Relaxed structures from a DFT study of an O vacancy near the interface of amorphous SiO2 on amorphous InGaZnO4

They can include metastable forms and reference structures, such as a clean host or a free molecule. Learned potentials proposed many of the starting structures, and made any amorphous part.

A reaction's end (Ga20H2In20O149Si35Zn20, charge +2), relaxed in r2SCAN:
246
Lattice="11 0 0 0 11 0 0 0 26.3236" pbc="T T T"
O 6.876 4.515 0.016
Si 9.32 10.06 0.133
O 4.706 10.243 0.143
O 7.624 9.917 0.208
O 6.713 1.851 0.406
O 9.755 0.518 0.543
Zn 8.837 2.122 0.541
O 1.535 7.435 0.506
O 4.64 3.708 0.576
Zn 0.414 5.767 0.567
Ga 6.276 0.114 0.733
O 2.157 2.466 0.726
O 2.042 10.361 0.841
In 5.37 5.763 0.898
O 9.499 6.017 0.976
O 6.517 7.503 1.18
O 9.995 8.998 1.2
In 8.522 7.573 1.793
Zn 3.019 3.826 1.949
Ga 0.924 8.691 1.855
O 9.059 3.209 2.139
In 1.921 0.974 2.191
O 1.071 4.679 2.156
O 6.075 10.757 2.516
Zn 4.656 9.318 2.633
O 4.306 5.362 2.681
Ga 10.704 3.562 2.821
O 2.788 8.404 2.792
O 0.08 7.404 3.061
O 6.011 2.775 3.166
O 0.711 10.137 3.233
O 0.456 1.962 3.295
Zn 7.861 2.377 3.33
O 3.523 10.89 3.319
O 3.138 2.496 3.45
Zn 3.726 6.954 3.747
O 8.171 8.486 3.65
Ga 5.552 4.446 3.774
Zn 0.9 5.814 3.825
Zn 7.433 10.239 3.841
O 7 5.584 3.887
In 5.045 1.151 4.027
Ga 2.306 9.744 4.102
O 8.58 0.79 4.214
O 5.167 8.223 4.301
O 10.409 4.453 4.485
In 10.658 0.572 4.616
In 9.972 8.02 4.671
O 2.449 6.1 4.948
Zn 6.841 7.338 4.869
Ga 2.541 2.145 5.171
In 8.431 4.844 5.262
O 6.282 10.889 5.334
O 1.681 0.51 5.427
O 4.757 4.506 5.439
O 7.248 3.144 5.587
O 2.64 8.982 5.699
O 8.626 6.847 5.813
O 4.222 1.769 5.912
O 10.183 9.776 5.851
Zn 5.111 9.297 6.005
O 0.193 7.045 6.091
H 9.295 9.985 6.195
In 7.891 1.284 6.327
O 10.072 1.738 6.317
O 1.856 3.502 6.277
Zn 10.868 3.539 6.335
Ga 3.172 4.908 6.312
Ga 1.956 7.427 6.43
Ga 5.659 3.521 6.761
O 6.293 7.925 6.973
O 9.418 4.638 7.224
H 8.062 10.28 7.193
In 2.108 10.461 7.264
O 3.056 6.348 7.449
Ga 9.978 6.453 7.409
O 6.139 1.806 7.627
O 4.288 10.128 7.584
Ga 4.507 0.964 7.686
O 6.584 4.899 7.693
O 3.995 3.841 7.885
Ga 7.6 8.818 7.891
Zn 10.649 9.166 8.007
O 1.532 8.546 8.064
O 2.747 1.232 8.238
O 9.221 7.984 8.251
Zn 10.36 1.519 8.358
O 8.472 2.105 8.438
Zn 5.68 6.613 8.395
O 0.356 10.869 8.45
Ga 2.367 2.998 8.464
Ga 7.965 3.978 8.595
O 0.517 3.167 8.746
O 0.366 6.067 8.689
In 2.27 6.958 9.386
Ga 6.781 1.487 9.482
O 4.343 7.678 9.48
O 6.956 9.305 9.539
O 5.02 0.724 9.719
Ga 10.776 4.628 9.665
Zn 4.832 4.119 9.826
In 4.809 9.624 9.819
O 6.629 3.317 9.926
O 8.941 4.927 9.87
O 3.118 3.066 10.239
Zn 1.002 9.847 10.257
O 6.293 6.184 10.399
O 3.499 5.582 10.558
O 2.877 10.174 10.814
O 7.659 0.748 10.912
O 10.301 10.492 10.854
In 3.187 1.19 11.049
O 1.374 8.046 11.033
In 8.377 9.718 11.03
Ga 7.938 5.879 11.185
O 0.54 5.025 11.303
Ga 4.782 6.756 11.329
O 9.759 2.621 11.419
Zn 2.366 4.308 11.531
O 8.954 7.356 11.637
Ga 10.566 1.025 11.904
In 7.73 2.683 11.883
O 1.288 1.672 11.983
O 4.805 8.554 12.021
O 5.676 2.536 12.339
In 0.144 6.965 12.335
Zn 10.561 3.928 12.633
O 7.595 4.696 12.562
In 2.737 8.967 12.796
O 7.608 9.52 12.93
O 3.598 1.143 13.116
O 4.57 5.767 13.063
O 9.906 0.112 13.425
O 2.198 6.916 13.365
O 2.449 4.224 13.455
Si 5.113 1.577 13.56
O 10.23 5.579 13.644
Zn 8.513 7.883 13.573
Ga 5.774 9.229 13.56
O 5.932 0.172 13.668
O 10.402 8.448 13.657
O 1.357 10.209 13.718
Zn 7.896 0.232 13.931
In 5.96 4.278 13.913
Si 3.121 5.671 13.898
In 1.904 2.107 14.027
O 8.21 2.155 14.034
O 10.845 2.73 14.121
Si 10.829 9.936 14.135
O 6.609 7.733 14.37
O 4.087 9.233 14.52
O 5.125 2.586 14.792
Si 9.469 2.607 14.99
Si 9.767 5.523 15.201
O 8.648 6.711 15.406
O 9.105 4.091 15.536
O 3.437 5.683 15.479
O 6.381 5.314 15.567
Si 6.988 6.764 15.633
O 10.372 10.064 15.698
O 2.083 2.087 16.001
O 0.048 5.761 16.131
Si 4.046 9.728 16.095
O 9.738 1.592 16.211
O 5.392 10.604 16.269
O 7.897 10.825 16.406
O 2.739 10.581 16.467
Si 9.511 0.05 16.648
Si 3.592 5.144 17.016
O 6.625 7.473 17.029
O 4.394 3.766 17.062
O 4.186 8.502 17.12
Si 6.514 0.209 17.241
Si 2.457 1.048 17.15
O 6.309 1.804 17.39
O 2.09 4.978 17.614
Si 0.58 5.553 17.637
Si 4.964 2.555 17.941
Si 5.242 7.54 17.883
O 3.785 1.445 18.01
O 4.454 6.142 17.962
O 1.251 0.944 18.22
O 9.899 10.793 18.179
O 0.576 7.029 18.304
O 10.579 4.579 18.466
O 6.488 10.539 18.715
Si 10.899 0.739 19.054
O 10.05 2.101 19.272
O 5.731 8.098 19.33
O 5.372 3.12 19.41
O 2.611 8.129 19.629
Si 10.329 3.612 19.74
Si 1.164 7.405 19.747
Si 5.877 9.624 19.902
O 4.355 9.993 20.34
O 3.126 4.023 20.399
O 0.245 0.06 20.469
O 0.171 8.42 20.52
O 0.653 3.53 20.65
O 1.352 6.048 20.597
Si 4.705 3.877 20.655
O 9.116 4.165 20.694
O 5.251 5.394 20.868
Si 3.336 8.864 20.885
Si 1.78 4.574 21.072
Si 0.603 9.757 21.34
O 6.74 9.774 21.257
O 2.179 9.633 21.716
O 4.051 7.699 21.782
O 4.956 3.039 22.019
Si 5.001 6.426 22.085
Si 8.824 3.978 22.271
O 7.539 3.046 22.521
O 6.471 6.965 22.463
O 1.931 4.651 22.676
O 10.816 9.841 22.731
O 6.066 0.844 22.843
Si 6.737 10.373 22.78
O 8.898 8.038 22.898
Si 6.105 2.44 22.973
O 10.165 3.42 22.985
O 8.535 5.402 23.079
O 8.309 10.599 23.15
O 4.362 5.565 23.34
Si 7.845 6.884 23.257
Si 9.434 9.486 23.434
Si 2.918 5.017 23.879
O 6.031 9.405 23.852
O 5.781 2.874 24.512
Si 10.566 3.4 24.555
O 2.316 6.292 24.706
O 0.729 2.311 24.82
O 2.97 3.656 24.79
O 7.553 6.922 24.872
O 9.725 9.444 25.022
O 2.808 9.044 25.087
O 2.97 0.865 25.164
O 10.883 4.882 25.185
O 9.116 3.118 25.282
Si 2.24 2.331 25.424
In 8.691 5.22 25.594
In 6.121 8.428 25.605
Si 2.722 7.516 25.679
Si 3.114 10.418 25.923
Si 5.945 3.177 26.085
O 4.278 7.219 26.144

A reaction's end (Ga20H2In20O149Si35Zn20, charge +2), relaxed in r2SCAN:
246
Lattice="11 0 0 0 11 0 0 0 26.3236" pbc="T T T"
O 7.614 9.917 0.206
Si 9.31 10.062 0.15
O 4.682 10.212 0.217
O 6.703 1.841 0.393
O 1.541 7.401 0.517
O 9.726 0.51 0.622
Zn 8.808 2.127 0.627
O 4.643 3.691 0.571
Zn 0.436 5.72 0.575
Ga 6.271 0.109 0.723
O 2.148 2.452 0.74
O 1.98 10.339 0.808
In 5.4 5.745 0.881
O 9.523 5.953 0.993
O 6.588 7.455 1.178
O 9.994 8.972 1.179
In 8.596 7.513 1.865
Ga 0.903 8.673 1.86
Zn 3.003 3.82 1.955
In 1.804 0.941 2.165
O 9.034 3.167 2.248
O 1.061 4.671 2.202
O 6.096 10.813 2.524
O 4.306 5.345 2.649
Zn 4.649 9.315 2.602
O 2.71 8.405 2.792
Ga 10.692 3.561 2.878
O 10.969 7.431 3.078
O 6.038 2.829 3.188
O 0.71 10.164 3.216
O 3.495 10.881 3.205
O 0.424 1.948 3.355
Zn 7.876 2.438 3.55
O 3.127 2.501 3.471
O 8.163 8.539 3.65
Zn 3.656 6.926 3.656
Ga 5.584 4.514 3.753
Zn 7.463 10.293 3.821
In 4.943 1.223 3.856
O 7.056 5.616 3.869
Zn 0.818 5.869 3.868
Ga 2.304 9.774 4.1
O 5.128 8.134 4.193
O 8.526 0.794 4.456
O 10.4 4.481 4.524
In 10.709 0.538 4.717
In 9.973 8.188 4.743
Zn 6.843 7.393 4.814
O 2.439 6.107 4.928
Ga 2.613 2.175 5.226
O 5.926 10.64 5.16
In 8.443 4.952 5.327
O 1.829 0.499 5.407
O 4.83 4.572 5.434
O 7.369 3.151 5.595
O 2.728 8.955 5.676
O 8.603 6.957 5.839
O 4.37 1.859 5.898
O 10.39 9.834 5.871
H 6.164 0.087 5.98
Zn 4.818 9.024 6.002
O 0.183 6.986 6.051
O 1.946 3.553 6.303
Ga 3.236 4.971 6.279
O 10.333 1.842 6.393
Zn 10.958 3.696 6.36
Ga 1.913 7.444 6.423
In 8.256 1.457 6.516
Ga 5.697 3.475 6.707
O 6.233 7.924 6.949
H 7.911 10.378 7.106
O 9.463 4.734 7.261
In 2.113 10.481 7.274
O 3.049 6.381 7.435
Ga 9.973 6.578 7.442
O 6.276 1.672 7.573
O 6.638 4.882 7.641
O 4.282 10.149 7.587
Ga 4.536 0.985 7.712
Ga 7.558 8.891 7.804
Zn 10.557 9.39 7.768
O 4.098 3.87 7.891
O 1.484 8.584 8.013
O 2.765 1.311 8.149
O 9.202 8.123 8.237
Zn 5.705 6.609 8.381
Zn 10.537 1.636 8.485
O 8.613 2.196 8.504
Ga 2.446 3.077 8.456
O 0.418 10.938 8.529
Ga 7.998 4.034 8.616
O 0.349 6.185 8.728
O 0.608 3.297 8.77
In 2.271 7.023 9.37
Ga 6.792 1.475 9.474
O 4.351 7.69 9.462
O 6.929 9.316 9.493
O 5.009 0.768 9.683
Ga 10.793 4.726 9.67
Zn 4.873 4.149 9.841
In 4.806 9.643 9.803
O 6.656 3.307 9.892
O 8.954 4.966 9.902
O 3.161 3.083 10.244
Zn 0.973 9.829 10.205
O 6.269 6.141 10.385
O 3.472 5.611 10.539
O 2.881 10.19 10.779
O 7.666 0.731 10.883
O 10.29 10.468 10.879
In 3.167 1.202 11.046
O 1.386 8.072 11.049
In 8.374 9.673 10.981
Ga 7.923 5.895 11.202
O 0.542 5.049 11.323
Ga 4.763 6.768 11.31
O 9.763 2.605 11.419
Zn 2.37 4.326 11.518
O 8.932 7.377 11.633
Ga 10.562 1.004 11.91
In 7.736 2.675 11.872
O 1.279 1.678 11.976
O 4.802 8.56 12.007
O 5.683 2.525 12.313
In 0.157 6.975 12.353
Zn 10.56 3.926 12.626
O 7.585 4.691 12.554
In 2.733 8.982 12.778
O 7.598 9.527 12.893
O 4.565 5.771 13.047
O 3.596 1.147 13.105
O 9.91 0.117 13.446
O 2.448 4.228 13.444
O 2.198 6.923 13.369
Si 5.114 1.58 13.543
Ga 5.773 9.234 13.547
O 10.217 5.582 13.641
Zn 8.512 7.909 13.574
O 5.93 0.176 13.666
O 10.401 8.45 13.665
O 1.359 10.213 13.719
Zn 7.899 0.23 13.894
In 5.957 4.285 13.905
Si 3.12 5.674 13.891
In 1.902 2.116 14.021
O 8.208 2.153 14.022
O 10.843 2.735 14.122
Si 10.834 9.937 14.147
O 6.619 7.748 14.365
O 4.088 9.235 14.508
O 5.123 2.595 14.77
Si 9.464 2.603 14.985
Si 9.758 5.519 15.2
O 8.646 6.712 15.411
O 9.091 4.086 15.528
O 3.44 5.677 15.47
O 6.373 5.326 15.555
Si 6.988 6.772 15.628
O 10.381 10.059 15.71
O 2.093 2.09 15.993
O 0.038 5.745 16.134
Si 4.046 9.722 16.086
O 9.728 1.587 16.207
O 5.396 10.589 16.271
O 7.9 10.807 16.425
O 2.742 10.581 16.456
Si 9.511 0.045 16.654
O 4.401 3.76 17.048
Si 3.594 5.136 17.006
O 6.617 7.479 17.023
Si 2.462 1.048 17.141
O 4.172 8.49 17.107
Si 6.515 0.197 17.247
O 6.31 1.794 17.382
O 2.091 4.966 17.603
Si 0.581 5.539 17.637
Si 4.968 2.55 17.932
Si 5.232 7.536 17.875
O 3.788 1.442 18.004
O 4.453 6.133 17.955
O 1.254 0.947 18.207
O 9.906 10.789 18.184
O 0.579 7.014 18.306
O 10.59 4.564 18.478
O 6.476 10.54 18.728
Si 10.912 0.731 19.054
O 10.059 2.089 19.283
O 5.72 8.091 19.323
O 5.375 3.122 19.399
O 2.613 8.098 19.642
Si 10.343 3.597 19.753
Si 1.158 7.39 19.753
Si 5.866 9.612 19.906
O 4.344 9.977 20.348
O 3.135 4.049 20.388
O 0.28 0.052 20.462
O 0.168 8.415 20.516
Si 4.712 3.876 20.647
O 1.325 6.036 20.613
O 0.667 3.511 20.664
O 9.132 4.146 20.711
O 5.28 5.381 20.879
Si 3.338 8.838 20.897
Si 1.785 4.57 21.078
Si 0.61 9.747 21.34
O 6.723 9.743 21.267
O 2.18 9.599 21.733
O 4.067 7.677 21.791
O 4.947 3.02 22.002
Si 5.021 6.408 22.098
Si 8.83 3.955 22.285
O 7.528 3.043 22.526
O 6.488 6.954 22.482
O 1.948 4.64 22.681
O 10.816 9.848 22.725
O 6.057 0.828 22.828
Si 6.73 10.358 22.785
O 8.915 8.036 22.914
Si 6.094 2.424 22.961
O 10.15 3.372 23.016
O 8.561 5.388 23.085
O 8.304 10.596 23.13
O 4.382 5.541 23.35
Si 7.871 6.871 23.262
Si 9.437 9.497 23.435
Si 2.935 4.994 23.887
O 6.037 9.407 23.884
O 5.758 2.85 24.499
Si 10.569 3.356 24.582
O 2.344 6.266 24.725
O 0.74 2.269 24.831
O 2.973 3.63 24.795
O 7.586 6.905 24.878
O 9.727 9.497 25.021
O 2.822 9.018 25.098
O 2.993 0.847 25.188
O 10.904 4.846 25.187
O 9.138 3.085 25.343
Si 2.249 2.307 25.435
In 8.71 5.199 25.598
In 6.17 8.402 25.623
Si 2.737 7.494 25.698
Si 3.103 10.392 25.942
Si 5.937 3.16 26.067
O 4.297 7.216 26.172
O 6.879 4.493 26.305

A reaction's end (Ga20H2In20O149Si35Zn20, charge +2), relaxed in r2SCAN:
246
Lattice="11 0 0 0 11 0 0 0 26.3236" pbc="T T T"
O 6.903 4.497 0.026
Si 9.371 10.051 0.118
O 4.771 10.234 0.077
O 7.678 9.929 0.247
O 6.749 1.832 0.444
Zn 8.89 2.068 0.436
O 9.857 0.5 0.511
Zn 0.455 5.715 0.53
O 4.673 3.685 0.609
O 1.56 7.406 0.554
O 2.119 2.444 0.715
Ga 6.292 0.087 0.766
O 9.554 5.985 0.936
O 2.136 10.36 0.855
In 5.414 5.748 0.965
O 6.59 7.465 1.157
O 10.068 8.979 1.153
In 8.616 7.56 1.744
Zn 2.978 3.802 1.93
Ga 0.902 8.643 1.911
O 9.107 3.17 2.023
In 1.864 0.938 2.193
O 1.035 4.641 2.17
O 6.012 10.711 2.543
O 4.202 5.354 2.68
Zn 4.574 9.298 2.734
Ga 10.694 3.486 2.829
O 2.714 8.376 2.871
Zn 7.806 2.402 3.118
O 10.954 7.428 3.139
O 5.95 2.704 3.185
O 0.695 10.165 3.168
O 0.467 1.936 3.441
O 3.108 2.458 3.425
O 3.475 10.847 3.407
O 8.131 8.538 3.504
O 6.916 5.465 3.638
Ga 5.436 4.375 3.738
Zn 0.75 5.805 3.793
Zn 3.603 6.908 3.813
Zn 7.474 10.284 3.818
O 8.524 0.894 4.126
In 5.009 1.089 4.06
Ga 2.207 9.749 4.18
O 5.082 8.184 4.395
O 10.297 4.425 4.453
Zn 6.774 7.301 4.452
In 10.56 0.437 4.664
In 9.801 8.022 4.783
O 2.271 6.046 4.987
Ga 2.41 2.063 5.101
In 8.325 4.894 5.181
O 1.622 0.412 5.45
O 4.655 4.523 5.41
O 6.349 10.871 5.394
O 7.139 3.228 5.619
O 8.283 6.873 5.622
O 2.435 8.879 5.735
O 10.021 9.751 5.84
O 4.123 1.744 5.884
In 7.839 1.359 6.242
O 1.71 3.41 6.244
O 10.986 6.917 6.232
Zn 5.378 9.243 6.158
O 9.984 1.707 6.311
Zn 10.721 3.506 6.252
Ga 3.019 4.804 6.258
Ga 1.777 7.342 6.468
Ga 5.551 3.498 6.723
O 9.271 4.631 7.192
H 8.283 10.225 7.168
O 6.188 7.862 7.318
In 2.014 10.331 7.292
O 3.065 6.3 7.424
Ga 4.422 0.932 7.634
O 6.04 1.807 7.608
O 4.242 10.089 7.568
Ga 10.055 6.261 7.718
Zn 10.348 9.123 7.686
O 3.826 3.768 7.797
O 6.321 4.869 7.79
H 7.889 10.37 7.801
Zn 4.985 6.519 7.931
O 1.361 8.398 8.105
O 2.669 1.13 8.252
Zn 10.26 1.403 8.318
O 8.38 2.111 8.403
Ga 2.241 2.898 8.43
O 9.129 7.734 8.406
O 0.21 10.718 8.389
Ga 7.877 4.021 8.548
O 0.421 2.965 8.817
O 0.483 5.725 8.788
Ga 7.301 7.864 8.767
In 2.192 6.895 9.448
Ga 6.738 1.542 9.466
O 4.23 7.713 9.505
O 6.991 9.462 9.627
O 5 0.752 9.73
Zn 4.797 4.053 9.656
O 8.953 4.948 9.82
In 4.784 9.663 9.792
O 6.609 3.374 9.931
Ga 10.748 4.332 9.895
Zn 0.913 9.789 10.129
O 3.074 3.056 10.172
O 6.617 6.682 10.249
O 3.703 5.535 10.488
O 2.817 10.187 10.774
O 10.346 10.666 10.85
O 7.689 0.922 10.923
In 3.151 1.192 11.011
O 1.36 8.065 11.033
In 8.418 9.954 11.072
Ga 8.077 5.969 11.179
Ga 4.899 6.852 11.188
O 9.874 2.817 11.4
O 0.653 5.042 11.363
Zn 2.506 4.329 11.515
O 9.102 7.399 11.674
Ga 10.637 1.158 11.922
In 7.796 2.821 11.862
O 1.341 1.811 12.034
O 4.855 8.629 11.974
O 5.748 2.622 12.366
In 0.185 7.013 12.381
O 7.541 4.82 12.487
In 2.765 9.04 12.748
Zn 10.791 3.989 12.768
O 7.67 9.604 12.947
O 4.623 5.868 13.001
O 3.657 1.16 13.057
O 9.946 0.205 13.412
O 2.532 4.288 13.441
O 2.244 6.989 13.362
Si 5.152 1.628 13.538
Ga 5.82 9.289 13.526
Zn 8.576 7.968 13.568
O 5.987 0.238 13.675
O 10.259 5.633 13.675
O 10.464 8.536 13.682
O 1.409 10.309 13.696
In 5.931 4.334 13.88
Si 3.191 5.753 13.866
Zn 7.935 0.322 13.979
O 8.278 2.253 14.008
In 2.02 2.139 14.06
Si 10.883 10.033 14.127
O 10.921 2.754 14.194
O 6.655 7.786 14.326
O 4.129 9.288 14.482
O 5.069 2.636 14.771
Si 9.511 2.678 15.016
Si 9.794 5.595 15.231
O 3.521 5.725 15.448
O 8.681 6.786 15.413
O 6.437 5.356 15.516
O 9.147 4.158 15.563
Si 7.016 6.818 15.594
O 10.439 10.173 15.692
O 2.112 2.144 16.034
O 0.082 5.834 16.145
Si 4.083 9.767 16.063
O 9.726 1.666 16.247
O 5.436 10.625 16.261
O 2.784 10.637 16.429
O 7.935 10.862 16.388
Si 9.545 0.111 16.655
Si 3.643 5.178 16.991
O 6.631 7.524 16.985
O 4.449 3.804 17.064
O 4.193 8.535 17.085
Si 6.551 0.239 17.234
Si 2.499 1.08 17.159
O 6.344 1.835 17.374
O 2.136 5.005 17.571
Si 0.63 5.587 17.639
Si 5.005 2.587 17.944
O 4.485 6.182 17.945
Si 5.258 7.585 17.854
O 3.827 1.476 18.014
O 1.296 0.941 18.226
O 9.926 10.825 18.181
O 0.64 7.052 18.322
O 10.63 4.605 18.458
O 6.531 10.577 18.71
Si 10.94 0.754 19.061
O 10.102 2.124 19.265
O 5.758 8.138 19.298
O 5.412 3.137 19.42
O 2.669 8.162 19.637
Si 10.364 3.638 19.731
Si 1.231 7.424 19.764
Si 5.919 9.652 19.893
O 4.403 10.027 20.348
O 3.15 3.993 20.413
O 0.278 0.072 20.474
O 0.23 8.431 20.535
O 1.438 6.068 20.608
O 0.675 3.568 20.655
Si 4.732 3.877 20.671
O 9.129 4.176 20.665
O 5.248 5.405 20.876
Si 3.388 8.897 20.897
Si 1.821 4.584 21.088
O 6.786 9.777 21.245
Si 0.651 9.775 21.349
O 2.228 9.668 21.723
O 4.096 7.728 21.795
O 4.99 3.044 22.036
Si 5.023 6.437 22.099
Si 8.847 3.982 22.245
O 7.565 3.049 22.514
O 6.503 6.956 22.456
O 1.964 4.658 22.693
O 10.862 9.845 22.738
O 6.1 0.836 22.839
Si 6.786 10.372 22.773
O 10.198 3.418 22.933
O 8.927 8.043 22.866
Si 6.14 2.433 22.984
O 8.573 5.405 23.055
O 8.361 10.617 23.116
Si 7.882 6.886 23.244
O 4.383 5.582 23.357
Si 9.465 9.486 23.412
O 6.115 9.386 23.849
Si 2.947 5.014 23.905
O 5.824 2.844 24.533
Si 10.596 3.385 24.502
O 0.756 2.292 24.767
O 2.998 3.644 24.804
O 2.346 6.272 24.757
O 7.6 6.915 24.859
O 9.725 9.426 25
O 2.836 9.019 25.108
O 2.999 0.857 25.152
O 9.133 3.101 25.208
O 10.913 4.855 25.151
Si 2.251 2.311 25.413
In 8.71 5.194 25.575
In 6.154 8.413 25.614
Si 2.753 7.503 25.73
Si 3.165 10.411 25.916
Si 5.973 3.159 26.107
O 4.307 7.208 26.198

A reaction's end (Ga20H2In20O149Si35Zn20, charge +2), relaxed in r2SCAN:
246
Lattice="11 0 0 0 11 0 0 0 26.3236" pbc="T T T"
Si 9.425 10.043 0.099
O 4.807 10.198 0.11
O 7.732 9.883 0.233
O 6.803 1.803 0.416
O 9.883 0.492 0.511
Zn 8.928 2.07 0.464
Zn 0.515 5.701 0.537
O 1.619 7.388 0.517
O 4.732 3.636 0.618
Ga 6.358 0.061 0.748
O 2.182 2.427 0.716
O 2.154 10.336 0.813
In 5.456 5.704 0.904
O 9.602 5.946 0.905
O 10.143 8.971 1.119
O 6.627 7.426 1.185
In 8.691 7.557 1.656
Ga 0.994 8.637 1.874
Zn 3.014 3.786 1.953
O 9.133 3.157 2.057
In 1.909 0.918 2.174
O 1.108 4.648 2.183
O 6.102 10.675 2.515
Zn 4.624 9.291 2.634
O 4.304 5.323 2.656
Ga 10.745 3.509 2.813
O 2.783 8.372 2.818
O 0.067 7.37 3.071
O 0.772 10.153 3.137
Zn 7.914 2.286 3.174
O 6.066 2.645 3.256
O 3.528 10.854 3.316
O 0.504 1.934 3.359
O 3.185 2.485 3.477
O 8.251 8.481 3.467
O 7.044 5.344 3.647
Ga 5.502 4.323 3.709
Zn 3.687 6.906 3.75
Zn 0.872 5.791 3.881
Zn 7.5 10.199 3.85
In 5.073 1.02 4.042
Zn 6.81 7.229 4.133
Ga 2.284 9.752 4.144
O 8.57 0.8 4.203
O 5.166 8.155 4.274
O 10.371 4.406 4.453
In 10.65 0.487 4.637
In 9.96 8 4.706
O 2.477 6.022 4.986
Ga 2.53 2.1 5.164
In 8.393 4.748 5.205
O 6.297 10.773 5.328
O 1.733 0.444 5.413
O 4.826 4.461 5.418
O 8.284 6.846 5.522
O 2.626 8.903 5.687
O 10.314 9.713 5.697
O 7.234 3.109 5.84
O 4.25 1.74 5.929
O 0.212 6.824 6.031
Zn 5.252 9.241 6.112
O 10.116 1.74 6.304
Zn 10.853 3.529 6.313
Ga 3.265 4.883 6.331
In 7.955 1.153 6.385
O 1.89 3.469 6.351
Ga 1.979 7.367 6.46
Ga 5.489 3.143 6.601
O 9.46 4.74 7.146
Ga 7.652 7.033 7.259
In 1.933 10.293 7.265
O 6.189 8.073 7.373
H 8.349 10.606 7.44
O 3.257 6.342 7.469
Zn 9.744 9.588 7.55
O 6.098 1.58 7.646
Ga 10.394 6.353 7.626
O 4.161 10.034 7.637
O 6.839 5.406 7.727
Ga 4.406 0.837 7.799
O 4.09 3.753 7.839
O 9.196 7.72 8.041
O 1.455 8.342 8.05
O 2.613 1.157 8.184
Zn 10.299 1.454 8.342
Ga 2.28 2.944 8.376
Zn 5.214 6.693 8.416
O 0.148 10.69 8.36
O 8.456 2.23 8.452
Ga 7.965 4.087 8.522
O 0.438 3.014 8.799
O 0.596 5.704 8.816
H 6.855 8.991 8.814
Ga 6.74 1.548 9.45
In 2.205 6.933 9.471
O 6.802 9.548 9.618
O 4.144 7.76 9.67
O 4.897 0.804 9.78
O 6.556 3.42 9.78
Zn 4.744 4.099 9.823
O 8.946 5.003 9.849
Ga 10.711 4.351 9.885
In 4.655 9.698 9.921
O 2.992 3.099 10.149
Zn 0.809 9.749 10.065
O 6.253 6.374 10.425
O 3.534 5.554 10.583
O 2.691 10.223 10.804
O 10.246 10.633 10.814
O 7.628 0.893 10.915
In 3.034 1.233 11.014
O 1.253 8.079 11.031
In 8.345 9.836 11.005
Ga 7.903 6.005 11.122
O 9.787 2.804 11.367
O 0.513 5.053 11.403
Ga 4.746 6.824 11.388
Zn 2.343 4.325 11.536
O 8.925 7.472 11.609
In 7.716 2.841 11.803
Ga 10.534 1.141 11.864
O 1.228 1.824 12.015
O 4.728 8.67 12.06
O 5.665 2.663 12.287
In 0.068 7.029 12.359
O 7.565 4.816 12.509
Zn 10.57 4.019 12.766
In 2.65 9.054 12.783
O 7.543 9.637 12.887
O 3.563 1.259 13.053
O 4.529 5.878 13.098
O 9.859 0.234 13.384
O 2.144 6.992 13.371
Si 5.075 1.7 13.497
O 2.423 4.296 13.466
Zn 8.458 8.011 13.55
O 10.344 8.568 13.64
Ga 5.712 9.348 13.57
O 5.88 0.291 13.661
O 10.148 5.69 13.692
O 1.309 10.333 13.712
Zn 7.847 0.372 13.821
In 5.949 4.383 13.883
Si 3.072 5.751 13.912
In 1.887 2.178 14.046
O 8.182 2.286 13.984
Si 10.776 10.058 14.11
O 10.811 2.802 14.201
O 6.596 7.86 14.367
O 4.024 9.317 14.527
O 5.07 2.706 14.733
Si 9.399 2.702 15.015
Si 9.702 5.625 15.253
O 6.345 5.428 15.536
O 3.385 5.748 15.493
O 8.609 6.826 15.467
O 9.034 4.186 15.559
Si 6.947 6.878 15.632
O 10.337 10.19 15.671
O 2.094 2.183 16.011
Si 3.99 9.788 16.105
O 9.613 1.68 16.238
O 0.006 5.819 16.162
O 5.355 10.632 16.284
O 7.859 10.835 16.441
O 2.697 10.664 16.475
Si 9.457 0.121 16.654
Si 3.566 5.18 17.014
O 6.542 7.572 17.02
O 4.41 3.826 17.058
O 4.094 8.558 17.131
Si 2.443 1.133 17.157
Si 6.481 0.238 17.251
O 6.291 1.839 17.362
O 2.067 4.963 17.608
Si 0.571 5.57 17.65
Si 4.965 2.606 17.933
Si 5.165 7.603 17.883
O 3.772 1.512 18.02
O 4.4 6.194 17.967
O 1.227 1.05 18.212
O 9.897 10.842 18.168
O 0.616 7.034 18.336
O 10.562 4.598 18.471
O 6.448 10.596 18.738
Si 10.895 0.776 19.053
O 10.027 2.119 19.314
O 5.678 8.142 19.328
O 5.403 3.154 19.401
Si 10.332 3.634 19.749
O 2.651 8.137 19.671
Si 1.206 7.407 19.777
Si 5.867 9.654 19.916
O 0.291 0.064 20.437
O 3.152 4.011 20.407
O 4.363 10.032 20.405
O 0.202 8.423 20.532
O 0.672 3.551 20.634
O 1.399 6.057 20.639
Si 4.735 3.89 20.656
O 9.127 4.198 20.706
O 5.26 5.415 20.862
Si 3.364 8.877 20.932
Si 1.811 4.569 21.083
O 6.764 9.748 21.253
Si 0.632 9.773 21.329
O 4.093 7.715 21.826
O 2.194 9.637 21.751
O 5.009 3.051 22.016
Si 5.034 6.428 22.098
Si 8.863 3.964 22.28
O 7.584 3.027 22.542
O 6.515 6.935 22.476
O 1.973 4.611 22.69
O 10.826 9.881 22.703
O 6.083 0.822 22.806
Si 6.759 10.353 22.774
O 10.225 3.399 22.946
O 8.935 8.029 22.867
Si 6.141 2.415 22.966
O 8.586 5.383 23.114
O 8.328 10.597 23.139
O 4.406 5.545 23.342
Si 7.894 6.876 23.263
Si 9.457 9.483 23.401
Si 2.968 4.988 23.886
O 6.081 9.383 23.862
O 5.817 2.8 24.52
Si 10.653 3.352 24.508
O 2.378 6.265 24.715
O 0.815 2.257 24.764
O 3.038 3.636 24.809
O 7.628 6.921 24.881
O 9.77 9.424 24.979
O 3.07 0.844 25.15
O 2.902 9.003 25.078
O 9.194 3.069 25.22
O 10.981 4.819 25.154
Si 2.309 2.293 25.412
In 8.763 5.163 25.54
In 6.178 8.395 25.618
Si 2.8 7.484 25.689
Si 3.211 10.389 25.9
Si 6.014 3.119 26.084
O 4.356 7.175 26.161
O 6.941 4.467 26.288
